Relaxed point defects in AlIn19Sb4As16 (P1)

Each is one defect in a periodic cell, named by the atoms that it adds and removes. Nearby atoms may have rearranged, and its site needn't be the most stable one. Unless it was free, the lattice is the bulk crystal's, which may come from another functional.

One Sb vacancy (Al2As32In38Sb7, charge -4, atomic moments summing to 0.6 μB), relaxed in r2SCAN:
79
Lattice="-2.1913 -7.7909 -10.8891 7.6651 2.5965 -10.8893 10.9363 -10.3791 -0.0037" pbc="T T T"
Sb 12.728 -12.095 -21.759
As 15.497 -14.736 -19.644
As 9.932 -9.517 -19.524
In 12.374 -10.513 -19.435
In 6.992 -5.408 -19.389
In 5.773 -9.317 -17.54
In 10.736 -14.016 -17.399
In 15.064 -13.306 -17.445
In 9.672 -7.968 -17.384
As 12.676 -12.137 -17.337
As 7.229 -6.878 -17.214
In 7.926 -11.555 -15.832
As 4.052 -8.743 -15.373
As 9.917 -9.589 -15.291
As 4.706 -4.409 -15.284
As 9.243 -13.947 -15.21
In 12.374 -10.531 -15.239
As 14.282 -8.65 -15.239
In 2.884 -6.38 -15.176
Al 7.017 -5.398 -15.246
As 8.761 -3.579 -15.155
As 6.735 -11.257 -13.272
In 9.709 -7.931 -13.252
In 10.919 -14.119 -13.178
In 5.512 -8.897 -13.173
As 7.272 -6.827 -13.214
In 4.259 -2.801 -13.204
As 12.749 -12.146 -13.145
In 15.868 -8.836 -13.13
As 1.227 -6.11 -13.085
As 11.593 -6.042 -13.054
As 6.084 -0.86 -13.052
In 10.373 -3.675 -12.989
As 9.43 -13.883 -10.983
In 8.079 -11.568 -10.989
As 4.002 -8.717 -10.977
As 14.322 -8.661 -10.97
In 7.627 -15.839 -10.946
In 2.211 -10.704 -10.879
In 12.553 -10.661 -10.943
Sb 9.994 -9.477 -10.872
In 2.67 -6.42 -10.877
In 7.18 -5.451 -10.918
Sb 4.564 -4.329 -10.861
In 7.538 -1.278 -10.86
Sb 9.47 0.836 -10.859
In 12.95 -6.354 -10.786
As 8.964 -3.497 -10.731
In 15.907 -8.93 -8.864
In 10.971 -14.089 -8.848
In 5.571 -8.812 -8.836
As 12.738 -12.105 -8.716
As 6.635 -11.248 -8.749
As 1.177 -6.09 -8.697
As 11.436 -5.864 -8.651
As 6.149 -0.882 -8.654
In 9.702 -7.861 -8.556
As 7.287 -6.815 -8.647
In 4.26 -2.739 -8.528
In 9.998 -3.461 -8.015
Sb 9.354 -13.847 -6.554
In 8.109 -11.308 -6.541
In 12.311 -10.654 -6.521
Sb 14.326 -8.667 -6.549
Sb 3.976 -8.58 -6.519
In 2.641 -6.106 -6.464
In 7.398 -4.929 -6.52
As 4.607 -4.34 -6.451
As 9.958 -9.401 -6.367
As 7.477 -6.928 -4.457
In 4.301 -2.77 -4.362
As 1.818 -1.778 -4.363
Al 9.725 -7.974 -4.321
In 5.607 -8.786 -4.228
In 0.018 -3.75 -4.243
In 7.06 -5.36 -2.354
As 10.009 -9.451 -2.326
In 1.502 -0.172 -2.28
As 4.58 -4.35 -2.228

One Al vacancy (AlAs32In38Sb8, charge -3), loosely relaxed in r2SCAN:
79
Lattice="-2.1913 -7.7909 -10.8891 7.6651 2.5965 -10.8893 10.9363 -10.3791 -0.0037" pbc="T T T"
As 15.488 -14.704 -19.645
As 10.017 -9.527 -19.59
In 12.471 -10.549 -19.467
In 6.969 -5.36 -19.452
In 15.102 -13.277 -17.447
In 5.401 -8.743 -17.377
In 9.61 -8.063 -17.408
In 10.783 -13.917 -17.279
As 12.729 -12.092 -17.333
As 7.244 -6.812 -17.238
As 10.04 -9.553 -15.263
As 4.691 -4.398 -15.277
As 9.197 -14.046 -15.203
In 12.519 -10.507 -15.226
As 3.904 -8.661 -15.201
As 14.347 -8.621 -15.205
Al 6.988 -5.376 -15.222
As 8.735 -3.565 -15.203
In 8.31 -11.585 -15.121
In 2.774 -6.274 -15.126
In 10.896 -14.025 -13.212
In 9.724 -7.931 -13.207
As 7.288 -6.838 -13.224
In 4.281 -2.767 -13.208
As 12.783 -12.122 -13.144
As 6.643 -11.261 -13.068
In 5.523 -8.866 -13.121
In 15.984 -8.747 -13.097
As 11.603 -6.063 -13.051
In 10.395 -3.71 -13.114
As 1.161 -6.048 -13.048
As 6.099 -0.843 -13.035
In 7.675 -15.93 -11.054
As 9.431 -13.894 -10.978
As 3.974 -8.695 -10.967
As 14.364 -8.689 -10.977
Sb 5.117 -14.693 -10.9
In 8.098 -11.604 -10.88
In 2.201 -10.683 -10.926
In 12.58 -10.659 -10.946
Sb -0.362 -9.513 -10.889
Sb 10.004 -9.505 -10.879
In 2.629 -6.399 -10.886
In 7.124 -5.482 -10.927
Sb 4.556 -4.331 -10.876
As 8.892 -3.5 -10.946
In 7.575 -1.198 -10.868
In 13.057 -6.372 -10.838
In 10.958 -14.048 -8.844
In 5.525 -8.866 -8.827
In 15.873 -8.857 -8.817
In 10.424 -3.72 -8.797
As 12.75 -12.091 -8.715
As 6.662 -11.248 -8.681
As 7.321 -6.922 -8.72
As 1.162 -6.06 -8.704
As 11.578 -6.085 -8.672
As 6.109 -0.856 -8.686
In 4.24 -2.747 -8.564
In 9.742 -8.039 -8.458
In 12.196 -10.605 -6.555
Sb 9.359 -13.814 -6.542
In 8.207 -11.22 -6.503
Sb 3.932 -8.663 -6.51
Sb 14.283 -8.641 -6.527
In 2.606 -6.189 -6.495
As 4.496 -4.316 -6.451
Sb 8.826 -3.467 -6.505
In 6.871 -5.556 -6.448
As 9.947 -9.28 -6.143
As 7.61 -7.061 -4.42
As 1.797 -1.731 -4.378
In 4.218 -2.769 -4.321
In 5.62 -8.773 -4.229
In 0.023 -3.707 -4.239
As 9.981 -9.32 -2.515
In 7.008 -5.44 -2.438
In 1.388 -0.097 -2.299
As 4.567 -4.362 -2.236

One Al vacancy (AlAs32In38Sb8, charge -2, atomic moments summing to 0.6 μB), loosely relaxed in r2SCAN:
79
Lattice="-2.1913 -7.7909 -10.8891 7.6651 2.5965 -10.8893 10.9363 -10.3791 -0.0037" pbc="T T T"
As 15.487 -14.701 -19.663
As 10.016 -9.524 -19.586
In 12.469 -10.534 -19.457
In 6.969 -5.356 -19.449
In 15.104 -13.275 -17.449
In 5.404 -8.742 -17.376
In 9.604 -8.062 -17.396
In 10.793 -13.92 -17.281
As 12.73 -12.094 -17.337
As 7.242 -6.809 -17.237
As 4.689 -4.395 -15.28
As 9.191 -14.068 -15.206
In 12.506 -10.51 -15.223
As 10.033 -9.559 -15.248
As 3.906 -8.663 -15.202
As 14.33 -8.627 -15.2
Al 6.986 -5.372 -15.218
As 8.738 -3.569 -15.202
In 8.315 -11.6 -15.132
In 2.781 -6.276 -15.127
In 10.906 -14.035 -13.222
In 9.717 -7.923 -13.196
As 7.285 -6.835 -13.218
In 4.276 -2.764 -13.209
As 12.776 -12.121 -13.142
As 6.645 -11.262 -13.076
In 5.526 -8.865 -13.124
In 15.987 -8.759 -13.114
As 1.163 -6.054 -13.052
As 11.604 -6.065 -13.057
In 10.397 -3.71 -13.114
As 6.099 -0.847 -13.041
In 7.668 -15.902 -11.061
As 9.435 -13.891 -10.987
As 3.976 -8.697 -10.968
As 14.371 -8.686 -10.982
Sb 5.109 -14.692 -10.9
In 8.103 -11.604 -10.89
In 2.2 -10.68 -10.925
In 12.582 -10.651 -10.943
Sb -0.367 -9.511 -10.889
Sb 10.003 -9.501 -10.856
In 2.632 -6.402 -10.887
In 7.117 -5.47 -10.926
Sb 4.547 -4.324 -10.874
As 8.894 -3.5 -10.945
In 7.576 -1.2 -10.871
In 13.059 -6.377 -10.848
In 10.969 -14.053 -8.853
In 5.521 -8.866 -8.83
In 15.885 -8.863 -8.828
In 10.424 -3.713 -8.797
As 12.741 -12.08 -8.707
As 6.665 -11.245 -8.686
As 7.305 -6.913 -8.714
As 1.164 -6.062 -8.703
As 11.581 -6.076 -8.671
As 6.111 -0.86 -8.684
In 4.236 -2.741 -8.557
In 9.725 -7.99 -8.452
Sb 9.367 -13.816 -6.551
In 8.187 -11.241 -6.492
In 12.229 -10.608 -6.52
Sb 3.928 -8.667 -6.512
Sb 14.293 -8.638 -6.53
In 2.607 -6.19 -6.494
As 4.496 -4.317 -6.45
Sb 8.822 -3.469 -6.505
In 6.871 -5.559 -6.422
As 9.942 -9.308 -6.164
As 7.639 -7.088 -4.402
As 1.803 -1.743 -4.363
In 4.228 -2.771 -4.318
In 5.622 -8.772 -4.239
In 0.027 -3.717 -4.242
As 9.964 -9.311 -2.546
In 7.01 -5.433 -2.434
In 1.382 -0.09 -2.3
As 4.569 -4.366 -2.235

One In vacancy (Al2As32In37Sb8, charge -3), loosely relaxed in r2SCAN:
79
Lattice="-2.1913 -7.7909 -10.8891 7.6651 2.5965 -10.8893 10.9363 -10.3791 -0.0037" pbc="T T T"
Sb 12.762 -12.112 -21.77
Sb 7.289 -6.91 -21.737
As 15.537 -14.731 -19.642
As 10.022 -9.463 -19.584
In 12.443 -10.528 -19.457
In 7.112 -5.251 -19.432
In 10.814 -13.979 -17.388
In 15.132 -13.28 -17.448
In 5.434 -8.665 -17.385
In 9.717 -7.892 -17.417
As 12.723 -12.12 -17.345
As 7.26 -6.784 -17.235
As 8.877 -3.649 -15.432
As 10.018 -9.528 -15.295
As 4.707 -4.396 -15.274
As 9.274 -13.938 -15.215
In 12.456 -10.559 -15.218
As 3.921 -8.682 -15.22
As 14.277 -8.621 -15.227
Al 7.053 -5.317 -15.209
In 8.21 -11.488 -15.149
In 2.827 -6.284 -15.112
In 9.721 -7.918 -13.208
As 7.287 -6.837 -13.223
In 10.299 -3.706 -13.222
In 4.296 -2.787 -13.195
In 10.912 -14.097 -13.114
As 12.769 -12.154 -13.129
In 5.499 -8.827 -13.102
In 15.899 -8.827 -13.144
As 11.602 -6.048 -13.087
As 6.118 -0.849 -13.069
As 6.637 -11.246 -13.037
As 1.188 -6.076 -13.044
In 7.665 -15.85 -10.95
In 2.21 -10.662 -10.969
As 3.972 -8.675 -10.951
As 14.372 -8.697 -10.968
As 8.891 -3.495 -10.97
As 9.444 -13.879 -10.921
In 12.601 -10.694 -10.909
Sb 10.032 -9.509 -10.878
In 13.034 -6.395 -10.896
In 7.098 -5.466 -10.941
Sb 4.53 -4.326 -10.864
In 7.564 -1.199 -10.866
In 8.102 -11.574 -10.845
In 2.561 -6.397 -10.776
In 11.07 -14.222 -8.826
In 15.926 -8.889 -8.829
In 10.437 -3.641 -8.83
As 12.775 -12.142 -8.703
As 6.617 -11.206 -8.674
In 5.371 -8.836 -8.672
As 7.271 -6.926 -8.73
As 11.567 -6.043 -8.713
As 6.114 -0.891 -8.672
In 9.691 -7.928 -8.557
In 4.285 -2.839 -8.451
As 1.419 -6.11 -8.435
Sb 9.41 -13.835 -6.553
In 6.811 -5.42 -6.561
Sb 8.816 -3.422 -6.554
In 8.125 -11.338 -6.5
In 12.328 -10.704 -6.516
Sb 14.317 -8.671 -6.522
Sb 3.661 -8.152 -6.53
As 4.325 -4.565 -6.463
As 9.981 -9.408 -6.36
In 4.303 -2.867 -4.464
In 5.427 -8.825 -4.421
As 7.421 -6.987 -4.428
As 1.83 -1.822 -4.368
Al 9.706 -7.961 -4.349
In 0.082 -3.883 -4.246
As 10.028 -9.429 -2.35
In 6.98 -5.389 -2.349
As 4.536 -4.367 -2.263
In 1.516 -0.186 -2.321

One In vacancy (Al2As32In37Sb8, charge -2, atomic moments summing to 0.5 μB), loosely relaxed in r2SCAN:
79
Lattice="-2.1913 -7.7909 -10.8891 7.6651 2.5965 -10.8893 10.9363 -10.3791 -0.0037" pbc="T T T"
Sb 12.764 -12.11 -21.765
Sb 7.285 -6.907 -21.737
As 15.533 -14.734 -19.641
As 10.029 -9.454 -19.579
In 12.445 -10.528 -19.451
In 7.103 -5.246 -19.438
In 10.812 -13.976 -17.39
In 15.124 -13.293 -17.446
In 5.423 -8.682 -17.394
In 9.671 -7.904 -17.404
As 12.724 -12.122 -17.343
As 7.233 -6.791 -17.25
As 8.893 -3.702 -15.392
As 10.019 -9.528 -15.291
As 4.715 -4.396 -15.267
As 9.271 -13.933 -15.217
In 8.21 -11.488 -15.156
In 12.457 -10.559 -15.221
As 3.919 -8.686 -15.22
As 14.269 -8.613 -15.241
Al 7.041 -5.358 -15.217
In 2.83 -6.286 -15.114
In 15.906 -8.835 -13.161
In 9.719 -7.927 -13.199
As 7.29 -6.841 -13.212
In 10.348 -3.718 -13.192
In 4.293 -2.784 -13.194
In 10.908 -14.09 -13.119
As 12.768 -12.152 -13.13
In 5.508 -8.832 -13.112
As 11.606 -6.066 -13.062
As 6.142 -0.868 -13.105
As 6.637 -11.246 -13.039
As 1.184 -6.069 -13.047
In 2.201 -10.659 -10.96
As 3.948 -8.66 -10.97
As 14.387 -8.712 -10.975
As 8.887 -3.494 -10.976
In 7.664 -15.853 -10.948
As 9.435 -13.873 -10.922
In 12.605 -10.696 -10.908
Sb 10.035 -9.509 -10.868
In 13.055 -6.408 -10.884
In 7.089 -5.458 -10.939
Sb 4.525 -4.321 -10.86
In 7.563 -1.195 -10.876
In 8.094 -11.563 -10.843
In 2.547 -6.377 -10.777
In 11.067 -14.21 -8.837
In 15.929 -8.896 -8.83
In 10.446 -3.639 -8.84
As 12.775 -12.142 -8.702
As 6.59 -11.175 -8.662
In 5.381 -8.785 -8.74
As 7.28 -6.904 -8.722
As 11.567 -6.042 -8.716
As 6.109 -0.902 -8.68
In 9.698 -7.929 -8.55
As 1.411 -6.108 -8.413
In 4.28 -2.846 -8.443
Sb 9.396 -13.839 -6.566
Sb 8.819 -3.426 -6.565
In 8.128 -11.324 -6.507
In 12.332 -10.7 -6.519
Sb 14.321 -8.667 -6.524
Sb 3.653 -8.172 -6.515
In 6.81 -5.41 -6.545
As 4.31 -4.58 -6.451
As 9.986 -9.406 -6.358
In 4.304 -2.869 -4.451
In 5.439 -8.802 -4.381
As 7.429 -6.978 -4.425
As 1.839 -1.816 -4.371
Al 9.713 -7.961 -4.346
In 0.113 -3.875 -4.303
As 10.027 -9.43 -2.35
In 6.986 -5.39 -2.343
As 4.546 -4.364 -2.253
In 1.513 -0.182 -2.316

One interstitial As atom (Al2As33In38Sb8, charge +1), loosely relaxed in r2SCAN:
81
Lattice="-2.1913 -7.7909 -10.8891 7.6651 2.5965 -10.8893 10.9363 -10.3791 -0.0037" pbc="T T T"
As 15.486 -14.687 -19.624
As 10.001 -9.516 -19.616
In 6.977 -5.313 -19.482
In 12.392 -10.644 -19.405
In 9.605 -8.017 -17.486
In 10.797 -13.982 -17.359
In 15.094 -13.263 -17.432
In 5.404 -8.709 -17.408
As 12.696 -12.138 -17.278
As 7.255 -6.775 -17.304
As 10.028 -9.501 -15.302
Al 6.976 -5.356 -15.301
As 4.698 -4.371 -15.282
As 9.285 -13.917 -15.189
In 12.455 -10.554 -15.192
As 14.302 -8.65 -15.163
As 3.915 -8.619 -15.231
As 8.709 -3.561 -15.162
In 8.223 -11.482 -15.143
In 2.813 -6.237 -15.099
As 7.274 -6.842 -13.37
In 5.508 -8.826 -13.163
In 9.682 -7.936 -13.207
In 4.285 -2.771 -13.202
In 10.95 -14.084 -13.122
As 12.776 -12.148 -13.123
In 15.915 -8.815 -13.084
As 11.558 -6.066 -13.072
In 10.379 -3.703 -13.109
As 6.675 -11.202 -13.012
As 1.211 -6.057 -13.014
As 6.09 -0.839 -13.036
In 7.104 -5.442 -11.156
As 3.82 -8.74 -11.12
As 9.459 -13.903 -10.959
In 2.077 -10.728 -10.976
As 8.875 -3.49 -10.951
In 7.633 -15.813 -10.925
In 8.185 -11.604 -10.87
In 12.618 -10.675 -10.937
Sb 10.069 -9.515 -10.888
As 14.37 -8.686 -10.947
In 13.023 -6.415 -10.894
In 7.54 -1.195 -10.868
Sb 9.429 0.89 -10.884
In 2.666 -6.362 -10.805
Sb 4.564 -4.293 -10.839
Sb 14.915 -4.333 -10.847
As 7.378 -7.48 -9.466
In 5.468 -9.335 -9.228
In 10.982 -14.045 -8.816
In 15.895 -8.849 -8.809
In 10.395 -3.701 -8.81
As 12.74 -12.073 -8.695
As 1.184 -6.043 -8.658
As 11.577 -6.049 -8.701
As 6.104 -0.844 -8.689
As 6.724 -11.493 -8.642
In 9.789 -7.971 -8.513
In 4.237 -2.712 -8.503
As 5.492 -6.599 -8.163
Sb 4.116 -8.518 -6.607
Sb 9.374 -13.816 -6.53
In 12.328 -10.638 -6.508
Sb 14.316 -8.649 -6.501
Sb 8.773 -3.483 -6.533
In 8.148 -11.292 -6.408
In 2.57 -6.096 -6.412
As 9.974 -9.373 -6.301
As 4.364 -4.138 -6.283
In 6.731 -5.386 -6.185
Al 9.744 -7.928 -4.292
As 1.723 -1.694 -4.311
In 5.581 -8.844 -4.197
As 7.452 -6.975 -4.228
In 0.004 -3.717 -4.221
In 4.163 -2.61 -4.199
As 9.987 -9.385 -2.302
As 4.543 -4.367 -2.262
In 1.465 -0.072 -2.271
In 7.016 -5.308 -2.219

One interstitial As atom (Al2As33In38Sb8, charge +3), loosely relaxed in r2SCAN:
81
Lattice="-2.1913 -7.7909 -10.8891 7.6651 2.5965 -10.8893 10.9363 -10.3791 -0.0037" pbc="T T T"
Sb 12.754 -12.117 -21.745
As 15.52 -14.709 -19.652
As 10.068 -9.485 -19.581
In 12.488 -10.544 -19.435
In 7.011 -5.329 -19.439
In 10.857 -13.999 -17.4
In 15.1 -13.302 -17.433
In 9.611 -8.054 -17.406
As 12.73 -12.137 -17.343
In 5.401 -8.645 -17.273
As 7.275 -6.786 -17.253
As 10.041 -9.6 -15.296
Al 6.989 -5.366 -15.251
As 4.71 -4.394 -15.268
As 9.3 -13.993 -15.242
In 12.498 -10.606 -15.221
As 3.869 -8.665 -15.161
As 14.284 -8.655 -15.226
As 8.717 -3.544 -15.19
In 8.298 -11.567 -15.061
In 2.83 -6.255 -15.087
As 7.294 -6.929 -13.351
In 10.488 -3.738 -13.269
In 15.907 -8.783 -13.168
In 9.71 -8.004 -13.228
In 4.279 -2.787 -13.21
In 10.918 -14.071 -13.113
As 12.772 -12.169 -13.118
As 6.624 -11.273 -13.067
In 5.489 -8.886 -13.115
As 6.048 -0.824 -13.118
As 11.562 -6.114 -13.009
As 1.23 -6.017 -13.014
In 7.143 -5.647 -11.102
In 7.643 -15.847 -10.98
As 9.406 -13.886 -10.975
In 12.557 -10.652 -10.972
As 3.993 -8.687 -10.95
As 14.366 -8.717 -11.015
In 7.574 -1.007 -11.029
In 8.104 -11.596 -10.88
In 2.231 -10.675 -10.913
Sb -0.3 -9.46 -10.869
Sb 9.994 -9.512 -10.885
In 2.689 -6.39 -10.813
In 13.072 -6.407 -10.848
Sb 4.643 -4.261 -10.817
As 8.8 -3.482 -10.846
In 15.842 -8.75 -8.866
As 7.095 -3.37 -8.948
In 10.907 -14.071 -8.836
In 5.511 -8.877 -8.809
In 10.587 -3.708 -8.816
As 12.595 -12.032 -8.712
As 6.659 -11.241 -8.703
As 7.294 -6.894 -8.748
As 11.589 -6.118 -8.698
As 1.183 -6.024 -8.68
As 6.133 -0.973 -8.652
In 9.699 -7.961 -8.562
In 4.015 -2.691 -8.485
Sb 8.799 -3.438 -6.59
Sb 9.343 -13.836 -6.539
In 8.113 -11.31 -6.505
In 12.273 -10.627 -6.494
Sb 14.345 -8.718 -6.506
Sb 3.916 -8.644 -6.513
In 2.609 -6.176 -6.473
In 6.891 -5.57 -6.459
As 9.939 -9.387 -6.353
As 4.521 -4.323 -6.447
As 1.803 -1.747 -4.363
Al 9.724 -7.985 -4.332
As 7.42 -7.033 -4.331
In 0.018 -3.695 -4.263
In 4.221 -2.776 -4.335
In 5.507 -8.878 -4.225
As 10.046 -9.429 -2.344
In 6.994 -5.404 -2.296
In 1.541 -0.111 -2.309
As 4.557 -4.351 -2.23

One interstitial As atom (Al2As33In38Sb8, charge -1), relaxed in r2SCAN:
81
Lattice="-2.1913 -7.7909 -10.8891 7.6651 2.5965 -10.8893 10.9363 -10.3791 -0.0037" pbc="T T T"
Sb 12.735 -12.085 -21.727
As 15.493 -14.636 -19.62
As 9.955 -9.567 -19.616
In 12.448 -10.488 -19.434
In 6.951 -5.328 -19.44
In 9.474 -8.015 -17.49
In 15.119 -13.199 -17.427
In 5.419 -8.803 -17.404
In 10.858 -13.929 -17.315
As 12.731 -12.041 -17.309
As 7.168 -6.766 -17.232
As 9.908 -9.547 -15.309
As 4.686 -4.326 -15.276
As 9.355 -13.913 -15.154
In 8.14 -11.537 -15.191
In 12.399 -10.443 -15.225
As 3.948 -8.62 -15.235
Al 6.953 -5.329 -15.211
As 14.306 -8.575 -15.145
In 2.853 -6.242 -15.123
As 8.639 -3.486 -15.117
In 5.538 -8.809 -13.162
In 9.66 -7.951 -13.224
As 7.272 -6.785 -13.227
In 4.267 -2.731 -13.197
In 11.025 -14.052 -13.118
As 12.779 -12.053 -13.138
In 15.922 -8.8 -13.082
In 10.417 -3.698 -13.141
As 6.69 -11.195 -13.018
As 1.251 -6.042 -13.043
As 6.086 -0.815 -12.964
As 11.53 -6.085 -12.851
As 3.908 -8.704 -11.1
As 9.527 -13.937 -10.965
In 2.185 -10.732 -10.952
As 8.904 -3.488 -10.961
In 7.644 -15.791 -10.945
In 8.259 -11.65 -10.933
In 12.585 -10.586 -10.942
Sb -0.34 -9.497 -10.856
Sb 10.022 -9.465 -10.876
As 14.386 -8.637 -10.924
In 7.108 -5.42 -10.948
Sb 4.546 -4.268 -10.857
In 7.614 -1.188 -10.855
In 2.68 -6.371 -10.845
In 13.026 -6.379 -10.708
In 5.56 -8.971 -9.114
In 11.003 -14.054 -8.788
As 6.774 -11.327 -8.821
In 15.92 -8.811 -8.799
As 7.252 -6.964 -8.802
In 10.347 -3.714 -8.764
As 12.711 -12.021 -8.724
As 1.184 -6.08 -8.675
As 6.152 -0.783 -8.709
As 11.549 -6.052 -8.58
In 4.23 -2.581 -8.617
In 9.693 -7.929 -8.523
Sb 4.399 -9.711 -6.735
Sb 9.373 -13.738 -6.514
In 8.061 -11.222 -6.5
In 12.31 -10.62 -6.508
Sb 14.326 -8.636 -6.501
In 6.499 -5.838 -6.502
As 4.421 -4.071 -6.502
Sb 8.625 -3.638 -6.543
In 2.457 -5.871 -6.397
As 9.97 -9.365 -6.312
As 4.434 -7.378 -5.665
Al 9.868 -7.957 -4.256
As 7.649 -6.942 -4.254
In 4.247 -2.672 -4.315
As 1.788 -1.711 -4.329
In -0.04 -3.644 -4.169
In 5.736 -8.716 -3.788
As 10.07 -9.425 -2.273
In 7.068 -5.313 -2.27
As 4.585 -4.358 -2.293
In 1.543 -0.104 -2.26

One interstitial As atom (Al2As33In38Sb8, charge -3), loosely relaxed in r2SCAN:
81
Lattice="-2.1913 -7.7909 -10.8891 7.6651 2.5965 -10.8893 10.9363 -10.3791 -0.0037" pbc="T T T"
As 9.958 -9.544 -19.687
As 15.444 -14.763 -19.575
In 12.393 -10.557 -19.466
In 6.977 -5.307 -19.464
In 9.611 -8.042 -17.544
In 15.054 -13.328 -17.402
In 5.435 -8.724 -17.392
In 10.762 -14.012 -17.348
As 12.674 -12.149 -17.348
As 7.261 -6.791 -17.277
As 10.057 -9.599 -15.481
As 14.357 -8.671 -15.262
Al 6.978 -5.366 -15.254
As 4.672 -4.425 -15.258
In 12.509 -10.586 -15.217
As 3.912 -8.679 -15.231
As 8.75 -3.584 -15.21
As 9.299 -13.844 -15.111
In 8.197 -11.45 -15.059
In 2.779 -6.297 -15.139
In 9.76 -7.906 -13.523
As 7.32 -6.881 -13.342
In 4.288 -2.81 -13.168
In 10.942 -14.073 -13.071
As 12.789 -12.152 -13.093
In 5.513 -8.852 -13.131
In 15.876 -8.819 -13.108
As 11.613 -6.041 -13.108
In 10.411 -3.7 -13.134
As 1.178 -6.077 -13.05
As 6.1 -0.858 -12.998
As 6.672 -11.215 -12.92
Sb 10.044 -9.299 -11.175
In 2.158 -10.644 -10.971
As 3.948 -8.684 -10.984
As 14.33 -8.74 -10.959
In 7.258 -5.644 -10.993
Sb 4.702 -4.516 -10.962
As 8.906 -3.552 -10.962
As 9.416 -13.884 -10.932
Sb -0.389 -9.474 -10.903
In 12.995 -6.453 -10.857
Sb 14.877 -4.332 -10.885
In 7.624 -1.219 -10.865
In 7.615 -15.821 -10.82
In 12.499 -10.72 -10.836
In 2.604 -6.406 -10.828
In 8.273 -11.478 -10.702
In 10.969 -13.811 -8.773
In 5.484 -8.914 -8.847
In 15.841 -8.933 -8.81
In 10.424 -3.78 -8.811
As 13.118 -12.239 -8.73
As 7.392 -7.065 -8.74
As 11.515 -6.192 -8.675
As 1.103 -5.958 -8.703
In 4.507 -2.944 -8.678
As 6.184 -0.889 -8.695
As 6.579 -11.285 -8.637
As 10.162 -11.036 -8.506
In 9.776 -8.269 -8.404
In 12.086 -10.686 -6.641
In 6.959 -5.598 -6.555
Sb 9.306 -13.904 -6.465
In 8.309 -11.215 -6.546
Sb 14.214 -8.739 -6.515
Sb 3.935 -8.641 -6.521
In 2.585 -6.184 -6.533
As 4.579 -4.41 -6.472
Sb 8.833 -3.478 -6.517
As 9.922 -9.143 -5.861
In 4.214 -2.758 -4.435
As 1.751 -1.767 -4.447
As 7.399 -6.875 -4.257
In 5.62 -8.86 -4.228
In -0.009 -3.765 -4.215
Al 9.687 -7.742 -3.985
In 1.463 -0.135 -2.371
In 6.94 -5.24 -2.26
As 4.484 -4.28 -2.285
As 9.991 -9.401 -2.162

One interstitial As atom (Al2As33In38Sb8, charge +2, atomic moments summing to 0.5 μB), loosely relaxed in r2SCAN:
81
Lattice="-2.1913 -7.7909 -10.8891 7.6651 2.5965 -10.8893 10.9363 -10.3791 -0.0037" pbc="T T T"
As 15.505 -14.707 -19.661
As 10.058 -9.475 -19.592
In 12.475 -10.547 -19.447
In 6.994 -5.33 -19.45
In 10.841 -13.987 -17.397
In 15.096 -13.299 -17.449
In 9.597 -8.053 -17.409
As 12.72 -12.129 -17.347
In 5.39 -8.631 -17.273
As 7.266 -6.778 -17.252
As 10.028 -9.577 -15.279
As 4.703 -4.397 -15.29
As 9.296 -13.999 -15.232
In 12.479 -10.585 -15.229
As 3.868 -8.665 -15.155
As 14.288 -8.655 -15.229
Al 6.989 -5.368 -15.233
As 8.724 -3.559 -15.194
In 2.818 -6.254 -15.098
In 8.339 -11.574 -14.955
As 7.294 -6.869 -13.279
In 15.898 -8.809 -13.163
In 9.701 -7.971 -13.211
In 10.445 -3.739 -13.201
In 4.25 -2.798 -13.23
In 10.926 -14.089 -13.118
As 12.754 -12.158 -13.137
In 5.508 -8.84 -13.11
As 6.045 -0.845 -13.111
As 6.609 -11.255 -13.029
As 1.189 -6.058 -13.043
As 11.58 -6.107 -13.033
In 7.641 -15.844 -10.982
As 9.413 -13.888 -10.976
In 12.565 -10.679 -10.956
As 3.981 -8.689 -10.962
As 14.362 -8.728 -11.008
In 7.084 -5.537 -11.014
In 7.58 -1.047 -11.014
In 8.106 -11.597 -10.858
In 2.225 -10.674 -10.941
Sb -0.318 -9.467 -10.883
Sb 10.005 -9.52 -10.886
In 2.645 -6.404 -10.855
In 13.066 -6.42 -10.866
Sb 4.542 -4.315 -10.89
Sb 14.937 -4.328 -10.868
As 8.858 -3.48 -10.912
In 10.939 -14.069 -8.843
In 5.5 -8.886 -8.821
In 15.832 -8.759 -8.847
As 7.294 -6.93 -8.755
In 10.587 -3.708 -8.825
As 7.358 -3.186 -8.759
As 12.676 -12.075 -8.714
As 6.652 -11.249 -8.691
As 11.587 -6.123 -8.707
As 1.175 -6.042 -8.692
As 6.114 -0.9 -8.668
In 9.7 -7.973 -8.561
In 4.127 -2.764 -8.557
Sb 9.352 -13.842 -6.556
In 8.12 -11.32 -6.502
In 12.29 -10.658 -6.516
Sb 3.915 -8.652 -6.516
Sb 14.319 -8.699 -6.503
In 2.6 -6.181 -6.478
In 6.88 -5.545 -6.523
Sb 8.875 -3.435 -6.495
As 9.955 -9.403 -6.354
As 4.508 -4.328 -6.444
As 7.424 -7.008 -4.369
As 1.793 -1.771 -4.372
Al 9.711 -7.988 -4.34
In 0.005 -3.723 -4.265
In 4.222 -2.786 -4.33
In 5.527 -8.869 -4.234
As 10.02 -9.434 -2.348
In 6.992 -5.403 -2.315
In 1.504 -0.132 -2.33
As 4.556 -4.366 -2.238
